Relaxed structures from a DFT study of one Au atom on free-standing pristine monolayer 1T-PtS2

They can include metastable forms and reference structures, such as a clean host or a free molecule. Learned potentials proposed many of the starting structures, and made any amorphous part.

A slab (1 Au, 16 Pt and 32 S atoms, net moment 1 μB), relaxed in r2SCAN+rVV10:
49
Lattice="14.0943 0 0 -7.0471 12.206 0 0 0 16" pbc="T T F"
S -0.898 5.605 5.633
S 6.178 5.604 5.635
S 9.687 5.597 5.638
S -2.646 8.647 5.638
S 7.927 8.647 5.638
S -4.407 11.682 5.632
S 0.877 2.544 5.654
S 4.405 2.544 5.655
S 7.924 2.541 5.652
S 11.451 2.541 5.652
S 2.64 5.598 5.655
S 0.883 8.648 5.652
S 4.399 8.648 5.652
S -0.88 11.703 5.652
S 2.641 11.7 5.653
S 6.162 11.703 5.652
Pt 2.641 1.501 6.894
Pt 6.165 1.527 6.906
Pt 9.688 1.528 6.901
Pt 13.21 1.527 6.905
Pt 0.856 4.593 6.896
Pt 4.425 4.592 6.896
Pt 7.927 4.58 6.892
Pt 11.448 4.58 6.891
Pt -4.407 7.631 6.887
Pt -0.884 7.631 6.892
Pt 2.641 7.632 6.906
Pt 6.166 7.631 6.892
Pt -2.645 10.681 6.891
Pt 0.879 10.682 6.9
Pt 4.402 10.683 6.901
Pt 7.926 10.68 6.891
S 2.64 3.561 8.106
S 9.688 3.566 8.143
S -2.647 6.615 8.137
S 7.929 6.615 8.138
S -4.406 9.662 8.136
S -0.886 9.663 8.142
S 6.168 9.663 8.143
S 0.878 0.501 8.152
S 4.403 0.501 8.152
S 7.927 0.51 8.151
S 11.449 0.51 8.151
S -0.892 3.566 8.152
S 6.172 3.566 8.153
S 0.871 6.619 8.153
S 4.41 6.619 8.153
S 2.641 9.666 8.151
Au 2.648 3.542 10.368

A slab (1 Au, 16 Pt and 32 S atoms, net moment 1 μB), relaxed in r2SCAN+rVV10:
49
Lattice="14.0943 0 0 -7.0471 12.206 0 0 0 16" pbc="T T F"
S 0.879 2.544 5.949
S 4.391 2.538 5.944
S 7.925 2.537 5.926
S 11.462 2.539 5.943
S -0.872 5.587 5.943
S 2.63 5.587 5.942
S 6.189 5.61 5.894
S 9.664 5.609 5.894
S 0.878 8.647 5.934
S 7.927 8.619 5.894
S -2.639 8.65 5.927
S 4.397 8.652 5.925
S -4.408 11.712 5.944
S -0.883 11.699 5.935
S 2.64 11.698 5.934
S 6.166 11.712 5.943
Pt 2.643 1.526 7.2
Pt 6.165 1.528 7.183
Pt 9.686 1.528 7.181
Pt 13.209 1.526 7.199
Pt 0.879 4.581 7.199
Pt 4.411 4.583 7.171
Pt 7.926 4.582 7.156
Pt 11.44 4.583 7.172
Pt -0.885 7.63 7.181
Pt 2.642 7.631 7.179
Pt 6.168 7.628 7.156
Pt 9.684 7.628 7.157
Pt -2.645 10.68 7.181
Pt 0.879 10.682 7.182
Pt 4.403 10.681 7.181
Pt 7.926 10.671 7.172
S 4.406 0.507 8.439
S 7.927 0.512 8.429
S 11.444 0.508 8.438
S 6.172 3.571 8.418
S 9.68 3.569 8.417
S -2.656 6.615 8.418
S 0.879 6.619 8.437
S 4.413 6.615 8.416
S 7.925 6.613 8.403
S -4.41 9.654 8.418
S -0.885 9.663 8.428
S 2.643 9.663 8.427
S 6.168 9.654 8.417
S 0.879 0.538 8.476
S -0.859 3.548 8.475
S 2.616 3.548 8.475
Au 0.884 2.545 10.106

A slab (1 Au, 16 Pt and 32 S atoms, net moment 1 μB), relaxed in r2SCAN+rVV10:
49
Lattice="14.0943 0 0 -7.0471 12.206 0 0 0 16" pbc="T T F"
S 4.395 8.457 6.092
S 4.395 2.488 6.235
S 6.155 5.53 6.159
S 2.638 5.553 6.188
S 9.704 5.586 6.245
S -2.633 8.65 6.247
S 7.928 8.652 6.209
S 0.821 2.471 6.294
S 7.962 2.483 6.275
S -0.891 5.591 6.257
S 0.891 8.656 6.253
S -4.418 11.686 6.265
S -0.855 11.681 6.282
S 11.454 2.55 6.389
S 2.674 11.766 6.363
S 6.111 11.755 6.362
Pt 4.4 4.535 7.444
Pt 6.164 7.573 7.408
Pt 4.402 10.55 7.381
Pt 2.63 1.5 7.515
Pt 6.165 1.507 7.511
Pt 0.882 4.562 7.476
Pt 7.921 4.571 7.464
Pt -0.873 7.634 7.498
Pt 2.654 7.561 7.455
Pt 9.685 7.634 7.476
Pt -2.644 10.673 7.504
Pt 0.888 10.691 7.536
Pt 7.911 10.673 7.504
Pt -2.643 4.612 7.552
Pt -0.891 1.553 7.665
Pt 9.691 1.594 7.656
S 2.642 3.551 8.73
S 6.157 3.561 8.716
S 0.892 6.588 8.728
S 4.421 6.56 8.677
S 7.913 6.605 8.696
S 6.145 9.58 8.672
S -4.415 9.652 8.733
S 0.896 0.474 8.814
S 4.398 0.5 8.757
S 7.909 0.507 8.818
S -0.846 3.657 8.825
S 9.644 3.675 8.813
S -2.647 6.656 8.754
S 2.626 9.591 8.755
S -0.884 9.655 8.758
S 11.438 1.251 9.303
Au 3.787 11.372 9.908

A slab (1 Au, 16 Pt and 32 S atoms, net moment 1 μB), relaxed in r2SCAN+rVV10:
49
Lattice="14.0943 0 0 -7.0471 12.206 0 0 0 16" pbc="T T F"
S 7.792 2.548 5.919
S 9.666 5.516 5.947
S 4.345 8.518 5.919
S 7.852 8.659 5.948
S 2.569 11.65 5.854
S 11.398 2.535 6.014
S 6.084 5.542 5.975
S -2.683 8.618 5.963
S 0.833 8.59 5.967
S 6.137 11.648 6.016
S -0.949 11.677 5.967
S 4.292 2.525 6.094
S -0.868 5.539 6.105
S 2.575 5.498 6.094
S -4.442 11.73 6.106
S 0.714 2.441 6.613
Pt 9.57 1.518 7.057
Pt 4.342 10.573 7.057
Pt 6.128 1.495 7.238
Pt 7.875 4.541 7.203
Pt 2.6 7.603 7.238
Pt 6.112 7.594 7.203
Pt 9.636 7.593 7.176
Pt 0.839 10.651 7.17
Pt 11.413 4.545 7.286
Pt 4.367 4.551 7.323
Pt -0.924 7.617 7.252
Pt -2.67 10.642 7.252
Pt 7.885 10.657 7.288
Pt 2.68 1.455 7.499
Pt 0.842 4.638 7.498
Au 11.966 0.8 7.857
S 7.937 0.47 8.402
S 9.616 3.474 8.43
S 7.889 6.584 8.439
S 6.059 9.635 8.431
S 2.618 9.682 8.402
S 6.16 3.527 8.51
S -2.727 6.619 8.474
S 4.376 6.616 8.51
S -4.436 9.579 8.474
S -0.898 9.649 8.472
S 4.5 0.42 8.569
S 0.855 6.731 8.569
S 2.687 3.581 8.73
S 1.273 0.156 8.903
Pt -0.12 1.96 8.883
S -0.988 4.067 8.9
S 12.331 1.016 10.146

A slab (1 Au, 16 Pt and 32 S atoms, net moment 1 μB), relaxed in r2SCAN+rVV10:
49
Lattice="14.0943 0 0 -7.0471 12.206 0 0 0 16" pbc="T T F"
S 0.867 2.543 5.943
S 11.461 2.543 5.944
S 4.425 2.566 5.891
S 7.903 2.566 5.891
S -0.883 5.604 5.932
S 2.634 5.607 5.923
S 6.164 5.577 5.89
S 9.694 5.607 5.923
S -2.645 8.655 5.931
S 0.879 8.656 5.932
S 4.404 8.67 5.943
S 7.924 8.67 5.942
S -4.42 11.701 5.943
S -0.883 11.699 5.923
S 2.654 11.702 5.944
S 6.164 11.707 5.953
Pt -0.883 1.537 7.202
Pt 2.649 1.54 7.171
Pt 6.164 1.539 7.153
Pt 9.679 1.54 7.172
Pt -2.646 4.587 7.179
Pt 0.88 4.587 7.179
Pt 4.406 4.584 7.153
Pt 7.922 4.584 7.153
Pt -4.407 7.637 7.178
Pt -0.883 7.638 7.18
Pt 2.641 7.637 7.179
Pt 6.164 7.629 7.17
Pt -6.166 10.688 7.201
Pt -2.644 10.69 7.179
Pt 0.878 10.69 7.179
Pt 4.4 10.688 7.201
S 4.411 0.527 8.415
S 7.917 0.527 8.415
S -0.883 3.576 8.438
S 2.652 3.572 8.415
S 6.164 3.569 8.399
S 9.676 3.572 8.415
S -2.647 6.62 8.425
S 0.881 6.62 8.425
S 4.406 6.61 8.414
S 7.922 6.61 8.414
S -4.401 9.669 8.437
S -0.883 9.675 8.425
S 2.635 9.669 8.438
S 0.856 0.504 8.48
S 11.473 0.504 8.48
S 6.164 9.698 8.478
Au 6.163 11.713 10.11

A slab (1 Au, 16 Pt and 32 S atoms, net moment 1 μB), relaxed in r2SCAN+rVV10:
49
Lattice="14.0943 0 0 -7.0471 12.206 0 0 0 16" pbc="T T F"
S 7.926 2.529 5.892
S 0.879 2.558 5.933
S 4.396 2.561 5.924
S 11.456 2.562 5.924
S -0.883 5.609 5.933
S 2.641 5.609 5.933
S 6.167 5.624 5.945
S 9.685 5.624 5.945
S -2.659 8.655 5.944
S 0.879 8.653 5.924
S 4.416 8.655 5.944
S -4.418 11.703 5.944
S -0.86 11.725 5.892
S 2.618 11.725 5.892
S 6.175 11.703 5.943
S 7.926 8.661 5.954
Pt -0.884 1.541 7.18
Pt 2.642 1.541 7.18
Pt 6.168 1.538 7.154
Pt 9.684 1.538 7.154
Pt -2.645 4.591 7.18
Pt 0.879 4.592 7.181
Pt 4.403 4.591 7.18
Pt 7.926 4.581 7.173
Pt -4.405 7.643 7.203
Pt -0.882 7.644 7.18
Pt 2.64 7.644 7.18
Pt 6.162 7.643 7.202
Pt -6.169 10.698 7.201
Pt -2.637 10.699 7.172
Pt 0.879 10.699 7.154
Pt 4.394 10.699 7.172
S 0.879 0.53 8.438
S 4.414 0.525 8.416
S 7.926 0.523 8.4
S 11.438 0.525 8.416
S -0.885 3.573 8.426
S 2.643 3.573 8.426
S 6.167 3.563 8.416
S 9.685 3.562 8.416
S -2.639 6.623 8.439
S 0.879 6.629 8.426
S 4.396 6.623 8.439
S -0.875 9.686 8.416
S 2.633 9.686 8.416
S 7.926 6.655 8.482
S -4.43 9.666 8.479
S 6.187 9.666 8.479
Au 7.928 8.637 10.108

A slab (1 Au, 16 Pt and 32 S atoms, net moment 1 μB), relaxed in r2SCAN+rVV10:
49
Lattice="14.0943 0 0 -7.0471 12.206 0 0 0 16" pbc="T T F"
S 2.737 5.609 5.783
S 6.163 5.57 5.835
S 4.407 8.566 5.82
S 0.84 2.523 5.941
S 4.383 2.498 5.859
S 7.909 2.492 5.876
S 11.417 2.486 5.949
S 9.701 5.539 5.916
S -2.659 8.574 5.912
S 0.843 8.578 5.883
S 7.926 8.604 5.884
S -4.427 11.646 5.879
S -0.906 11.635 5.874
S 2.619 11.655 5.882
S 6.145 11.687 5.889
S -0.922 5.474 5.997
Pt 2.624 1.483 7.129
Pt 6.146 1.474 7.114
Pt 9.636 1.456 7.124
Pt 0.923 4.545 7.13
Pt 4.403 4.543 7.09
Pt 7.904 4.525 7.114
Pt 2.646 7.587 7.095
Pt 6.149 7.599 7.113
Pt -2.664 10.625 7.133
Pt 0.853 10.617 7.121
Pt 7.906 10.639 7.128
Pt 4.365 10.67 7.111
Pt 13.208 1.481 7.151
Pt 11.391 4.483 7.249
Pt -0.901 7.555 7.167
Pt 9.673 7.574 7.157
S 4.398 6.571 8.344
S 7.9 0.439 8.375
S 0.871 0.456 8.389
S 4.389 0.467 8.359
S 2.666 3.529 8.365
S 6.139 3.514 8.357
S 9.589 3.477 8.424
S -2.672 6.558 8.442
S 0.906 6.556 8.371
S 7.892 6.553 8.373
S -4.431 9.619 8.384
S -0.902 9.609 8.383
S 2.633 9.625 8.355
S 6.124 9.646 8.366
S -1.114 3.32 8.657
Au 11.449 0.444 8.805
S 12.106 2.255 10.217

A slab (1 Au, 16 Pt and 32 S atoms, net moment 1 μB), relaxed in r2SCAN+rVV10:
49
Lattice="14.0943 0 0 -7.0471 12.206 0 0 0 16" pbc="T T F"
S 7.872 2.55 5.724
S 9.656 5.537 5.736
S -2.669 8.62 5.74
S 0.862 8.611 5.731
S 4.388 8.567 5.713
S 7.873 8.623 5.724
S -0.912 11.684 5.734
S 2.643 11.7 5.698
S 4.298 2.525 5.848
S 11.335 2.592 5.792
S 2.583 5.497 5.843
S 6.108 5.552 5.768
S 6.167 11.556 5.757
S -4.43 11.716 5.84
S -0.881 5.545 5.85
S 0.587 2.362 6.395
Pt 9.656 1.508 6.947
Pt 4.395 10.653 6.901
Pt 6.149 1.503 7.003
Pt 7.897 4.542 7.008
Pt -0.902 7.622 7.012
Pt 2.625 7.612 6.997
Pt 6.127 7.605 7
Pt 9.655 7.598 6.969
Pt -2.651 10.652 7.009
Pt 0.871 10.666 6.951
Pt 7.901 10.651 7.034
Pt 4.367 4.547 7.085
Pt 11.414 4.555 7.06
Pt 2.645 1.455 7.218
Pt 0.825 4.603 7.219
S 7.93 0.471 8.212
S 7.9 6.589 8.234
S -4.408 9.599 8.248
S 6.106 9.65 8.244
S -0.876 9.657 8.23
S 2.636 9.684 8.198
S 4.484 0.449 8.3
S 6.158 3.524 8.284
S 9.642 3.508 8.268
S -2.692 6.633 8.258
S 4.379 6.611 8.28
S 0.881 6.701 8.299
S 2.652 3.558 8.434
S 1.207 0.156 8.617
Pt -0.307 1.823 8.572
S -0.988 4.008 8.621
Au 11.178 0.303 8.754
S 12.433 1.405 10.302

A slab (1 Au, 16 Pt and 32 S atoms, net moment 1 μB), relaxed in r2SCAN+rVV10:
49
Lattice="14.0943 0 0 -7.0471 12.206 0 0 0 16" pbc="T T F"
Au 12.404 1.04 6.272
S 10.985 2.804 6.683
S 6.166 11.134 6.675
S 7.849 2.53 7.103
S -0.837 5.606 7.141
S 6.123 5.56 7.131
S 9.652 5.633 7.083
S -2.644 8.636 7.145
S 4.361 8.569 7.103
S 7.951 8.573 7.08
S -4.368 11.717 7.134
S 2.616 11.673 7.071
S 4.384 2.526 7.208
S 2.627 5.577 7.209
S 0.876 8.633 7.163
S -0.888 11.688 7.16
S 0.87 2.537 7.319
Pt 9.663 1.534 8.277
Pt 7.91 4.568 8.346
Pt 11.437 4.583 8.287
Pt 6.158 7.602 8.345
Pt 4.407 10.638 8.276
Pt 7.933 10.647 8.279
Pt 6.165 1.511 8.418
Pt 4.393 4.562 8.436
Pt -0.883 7.627 8.405
Pt 2.637 7.625 8.422
Pt 9.688 7.618 8.391
Pt -2.64 10.668 8.402
Pt 0.885 10.675 8.386
Pt 2.66 1.493 8.475
Pt 0.871 4.603 8.481
Pt -0.784 1.587 8.695
S 9.693 3.548 9.537
S 6.167 9.657 9.533
S 7.982 0.506 9.62
S 11.437 0.492 9.56
S -2.641 6.557 9.622
S 7.917 6.596 9.608
S -4.445 9.68 9.619
S 2.675 9.703 9.622
S 0.929 0.361 9.666
S 4.43 0.464 9.695
S 2.64 3.55 9.728
S 6.185 3.553 9.651
S -0.969 3.679 9.686
S 4.416 6.618 9.652
S 0.863 6.651 9.702
S -0.88 9.658 9.657

A slab (16 Pt and 32 S atoms), relaxed in r2SCAN+rVV10:
48
Lattice="14.0943 0 0 -7.0471 12.206 0 0 0 16" pbc="T T F"
S 0.879 2.503 6.753
S 4.402 2.503 6.752
S 7.926 2.503 6.751
S 11.45 2.503 6.752
S -0.883 5.555 6.752
S 2.64 5.555 6.752
S 6.164 5.554 6.751
S 9.688 5.554 6.751
S -2.645 8.607 6.751
S 0.879 8.607 6.751
S 4.402 8.607 6.751
S 7.926 8.606 6.751
S -4.407 11.658 6.752
S -0.883 11.658 6.752
S 2.641 11.658 6.752
S 6.165 11.658 6.753
Pt 2.641 1.486 8.001
Pt 6.164 1.486 8
Pt 9.688 1.486 8
Pt 13.211 1.486 8.001
Pt 0.879 4.538 8
Pt 4.402 4.537 8
Pt 7.926 4.537 7.999
Pt 11.45 4.538 8
Pt -0.883 7.589 7.999
Pt 2.641 7.589 8
Pt 6.164 7.589 7.999
Pt 9.688 7.589 7.999
Pt -2.645 10.641 8
Pt 0.879 10.641 8
Pt 4.403 10.641 8
Pt 7.926 10.64 8
S 0.879 0.469 9.249
S 4.403 0.469 9.248
S 7.926 0.469 9.248
S 11.449 0.469 9.249
S -0.883 3.521 9.249
S 2.641 3.521 9.249
S 6.164 3.521 9.248
S 9.688 3.521 9.248
S -2.645 6.572 9.247
S 0.879 6.572 9.248
S 4.402 6.572 9.248
S 7.926 6.572 9.247
S -4.406 9.623 9.248
S -0.883 9.624 9.248
S 2.641 9.624 9.248
S 6.164 9.623 9.248
